Relaxed structures: C2/m CoGe(100) on Fm-3m Cu(100)

2 cells of CoGe(100) on 6 of Cu(100), with [001] along [011]; the film is strained by +3.8% and +2.2% in the plane and −2.9% along its normal. The learned potential PET-MAD placed the film on the substrate, for up to three pairs of terminations. DFT then relaxed up to 6 Å on each side of the interface, with the rest of the substrate held and the rest of the film rigid, and the same atoms of each slab alone.

The interface (24 Co, 42 Cu and 24 Ge atoms), relaxed in r2SCAN+rVV10:
90
Lattice="5.0479 0 0 0 7.5718 0 0 0 40.32" pbc="T T F"
Cu 0 2.523 6.607
Cu 2.524 2.523 6.607
Cu 0 5.047 6.607
Cu 2.524 5.047 6.607
Cu 0 7.57 6.607
Cu 2.524 7.57 6.607
Cu 1.261 1.261 8.325
Cu 3.785 1.261 8.325
Cu 1.261 3.784 8.325
Cu 3.785 3.784 8.325
Cu 1.261 6.308 8.325
Cu 3.785 6.308 8.325
Cu 0.001 0.001 10.103
Cu 2.525 0.001 10.103
Cu 0.001 2.525 10.103
Cu 2.525 2.525 10.103
Cu 0.001 5.049 10.103
Cu 2.525 5.049 10.103
Cu 1.262 1.262 11.857
Cu 3.786 1.262 11.857
Cu 1.262 3.786 11.857
Cu 3.786 3.786 11.857
Cu 1.262 6.31 11.857
Cu 3.786 6.31 11.857
Cu 2.527 -0.001 13.625
Cu 2.523 2.501 13.622
Cu 5.045 2.499 13.63
Cu 2.522 5.071 13.621
Cu 5.044 5.073 13.63
Cu 0 7.571 13.644
Cu 1.262 3.788 15.32
Cu 3.769 3.788 15.327
Cu 1.282 1.218 15.429
Cu 3.772 1.215 15.448
Cu 1.281 6.353 15.433
Cu 3.77 6.355 15.453
Cu 0.011 2.557 17.041
Cu 0.01 5.013 17.048
Cu 2.482 2.586 17.113
Cu 2.48 4.983 17.122
Cu 0.061 0.002 17.331
Cu 2.513 0.004 17.445
Ge 3.768 1.844 18.966
Ge 3.767 5.757 18.963
Co 1.16 1.805 19.063
Co 1.159 5.794 19.062
Co 2.732 3.801 19.943
Co 2.748 0.014 20.051
Ge 0.289 3.8 20.108
Ge 0.236 0.014 20.235
Ge 2.676 1.919 21.53
Ge 2.676 5.682 21.529
Co 1.448 3.801 22.218
Co 3.982 3.8 22.189
Co 1.45 0.015 22.251
Co 3.967 0.014 22.253
Ge 0.204 1.913 22.965
Ge 0.205 5.688 22.965
Ge 2.699 0.015 24.28
Ge 2.699 3.801 24.28
Co 0.172 0.015 24.447
Co 0.172 3.801 24.447
Co 1.719 1.904 25.537
Co 1.719 5.69 25.537
Ge 4.244 1.903 25.708
Ge 4.244 5.689 25.708
Ge 1.673 0.017 26.982
Ge 1.673 3.802 26.982
Co 0.45 1.906 27.759
Co 2.972 1.907 27.756
Co 0.45 5.691 27.759
Co 2.972 5.693 27.756
Ge 4.274 0.012 28.534
Ge 4.274 3.798 28.534
Ge 1.655 1.903 29.803
Ge 1.655 5.689 29.803
Co 4.154 1.903 29.983
Co 4.154 5.689 29.983
Co 0.627 0.011 30.979
Co 0.627 3.797 30.979
Ge 3.117 0.012 31.149
Ge 3.117 3.797 31.149
Ge 0.536 1.905 32.564
Ge 0.536 5.691 32.564
Co 1.853 0.011 33.157
Co 4.312 0.013 33.155
Co 1.853 3.797 33.157
Co 4.312 3.799 33.155
Ge 3.071 1.905 33.761
Ge 3.071 5.69 33.761

The strained slab of C2/m CoGe(100) alone (24 Co and 24 Ge atoms), relaxed in r2SCAN+rVV10:
48
Lattice="5.0479 0 0 0 7.5718 0 0 0 28" pbc="T T F"
Ge 3.793 1.906 6.587
Ge 3.793 5.692 6.587
Co 1.279 1.906 6.979
Co 1.279 5.692 6.979
Co 2.768 0.013 7.67
Co 2.768 3.799 7.67
Ge 0.219 0.013 7.834
Ge 0.219 3.799 7.834
Ge 2.654 1.906 9.193
Ge 2.654 5.692 9.193
Co 1.424 0.013 9.904
Co 3.943 0.013 9.898
Co 1.424 3.799 9.904
Co 3.943 3.799 9.898
Ge 0.19 1.906 10.654
Ge 0.19 5.692 10.654
Ge 2.664 0.013 11.955
Ge 2.664 3.799 11.955
Co 0.137 0.014 12.123
Co 0.137 3.8 12.123
Co 1.684 1.902 13.213
Co 1.684 5.688 13.213
Ge 4.208 1.901 13.383
Ge 4.208 5.687 13.383
Ge 1.638 0.015 14.657
Ge 1.638 3.801 14.657
Co 0.414 1.904 15.434
Co 2.937 1.906 15.431
Co 0.414 5.69 15.434
Co 2.937 5.691 15.431
Ge 4.238 0.01 16.209
Ge 4.238 3.796 16.209
Ge 1.619 1.902 17.478
Ge 1.619 5.688 17.478
Co 4.119 1.901 17.659
Co 4.119 5.687 17.659
Co 0.591 0.009 18.654
Co 0.591 3.795 18.654
Ge 3.082 0.01 18.825
Ge 3.082 3.796 18.825
Ge 0.5 1.903 20.239
Ge 0.5 5.689 20.239
Co 1.818 0.009 20.832
Co 4.277 0.011 20.831
Co 1.818 3.795 20.832
Co 4.277 3.797 20.831
Ge 3.036 1.903 21.437
Ge 3.036 5.689 21.437

The interface (24 Co, 42 Cu and 24 Ge atoms), relaxed in r2SCAN+rVV10:
90
Lattice="5.0479 0 0 0 7.5718 0 0 0 40.32" pbc="T T F"
Cu 0 2.523 6.597
Cu 2.524 2.523 6.597
Cu 0 5.047 6.597
Cu 2.524 5.047 6.597
Cu 0 7.57 6.597
Cu 2.524 7.57 6.597
Cu 1.261 1.261 8.315
Cu 3.785 1.261 8.315
Cu 1.261 3.784 8.315
Cu 3.785 3.784 8.315
Cu 1.261 6.308 8.315
Cu 3.785 6.308 8.315
Cu 0.001 0.001 10.093
Cu 2.525 0.001 10.093
Cu 0.001 2.525 10.093
Cu 2.525 2.525 10.093
Cu 0.001 5.049 10.093
Cu 2.525 5.049 10.093
Cu 1.262 1.262 11.847
Cu 3.786 1.262 11.847
Cu 1.262 3.786 11.847
Cu 3.786 3.786 11.847
Cu 1.262 6.31 11.847
Cu 3.786 6.31 11.847
Cu 2.522 0.013 13.642
Cu 5.045 0.027 13.601
Cu 0.004 2.524 13.619
Cu 2.529 2.525 13.639
Cu 2.521 5.037 13.643
Cu 5.045 5.023 13.601
Cu 1.191 6.312 15.332
Cu 3.831 6.311 15.33
Cu 1.245 1.29 15.43
Cu 3.822 1.288 15.434
Cu 1.241 3.761 15.428
Cu 3.821 3.763 15.433
Cu 2.5 5.129 16.964
Cu 2.507 7.493 16.97
Cu 0.06 2.525 17.315
Cu 2.576 2.533 17.265
Cu 5.02 5.072 17.282
Cu 5.027 7.547 17.273
Ge 2.63 0.72 19.083
Ge 2.631 4.364 19.087
Co 1.323 6.326 19.145
Co 3.834 6.328 19.26
Co 1.348 2.542 19.603
Co 3.916 2.542 19.553
Ge 0.126 0.611 20.106
Ge 0.126 4.473 20.112
Ge 2.541 6.33 21.391
Co 0.039 6.33 21.515
Ge 2.65 2.542 21.598
Co 0.055 2.543 21.757
Co 1.593 0.622 22.673
Co 1.593 4.466 22.673
Ge 4.118 0.58 22.869
Ge 4.117 4.506 22.869
Ge 1.513 2.544 24.139
Ge 1.513 6.33 24.139
Co 0.29 0.647 24.917
Co 2.812 0.649 24.913
Co 0.29 4.433 24.917
Co 2.812 4.435 24.913
Ge 4.114 2.539 25.691
Ge 4.114 6.325 25.691
Ge 1.542 0.649 26.966
Ge 1.542 4.435 26.966
Co 4.063 0.65 27.134
Co 4.063 4.436 27.134
Co 0.562 2.538 28.224
Co 0.562 6.324 28.224
Ge 3.086 2.538 28.395
Ge 3.086 6.323 28.395
Ge 0.498 0.647 29.672
Ge 0.498 4.433 29.672
Co 1.788 2.539 30.431
Co 4.317 2.54 30.444
Co 1.788 6.325 30.431
Co 4.317 6.326 30.444
Ge 3.085 0.648 31.18
Ge 3.085 4.433 31.18
Ge 0.479 2.538 32.521
Ge 0.479 6.323 32.521
Co 2.978 2.54 32.661
Co 2.978 6.326 32.661
Co 4.574 0.646 33.529
Co 4.574 4.432 33.529
Ge 1.983 0.646 33.785
Ge 1.983 4.432 33.785

The strained slab of C2/m CoGe(100) alone (24 Co and 24 Ge atoms), relaxed in r2SCAN+rVV10:
48
Lattice="5.0479 0 0 0 7.5718 0 0 0 28" pbc="T T F"
Ge 2.657 0.657 6.656
Ge 2.657 4.443 6.656
Co 1.421 2.55 7.213
Co 3.883 2.55 7.181
Co 1.421 6.336 7.214
Co 3.883 6.336 7.181
Ge 0.146 0.657 7.758
Ge 0.146 4.443 7.758
Ge 2.635 2.55 9.202
Ge 2.635 6.336 9.202
Co 0.052 2.55 9.365
Co 0.052 6.336 9.366
Co 1.569 0.658 10.302
Co 1.569 4.444 10.302
Ge 4.083 0.657 10.533
Ge 4.083 4.443 10.533
Ge 1.466 2.55 11.791
Ge 1.466 6.336 11.791
Co 0.242 0.654 12.569
Co 2.765 0.655 12.565
Co 0.242 4.439 12.569
Co 2.765 4.441 12.565
Ge 4.066 2.546 13.343
Ge 4.066 6.332 13.343
Ge 1.494 0.656 14.618
Ge 1.494 4.442 14.618
Co 4.015 0.656 14.786
Co 4.015 4.442 14.786
Co 0.514 2.545 15.876
Co 0.514 6.331 15.876
Ge 3.039 2.544 16.047
Ge 3.039 6.33 16.047
Ge 0.451 0.653 17.324
Ge 0.451 4.439 17.324
Co 1.74 2.546 18.083
Co 4.269 2.547 18.096
Co 1.74 6.332 18.083
Co 4.269 6.333 18.096
Ge 3.037 0.654 18.832
Ge 3.037 4.44 18.832
Ge 0.431 2.544 20.173
Ge 0.431 6.33 20.173
Co 2.93 2.546 20.313
Co 2.93 6.332 20.313
Co 4.526 0.652 21.181
Co 4.526 4.438 21.181
Ge 1.935 0.653 21.437
Ge 1.935 4.439 21.437
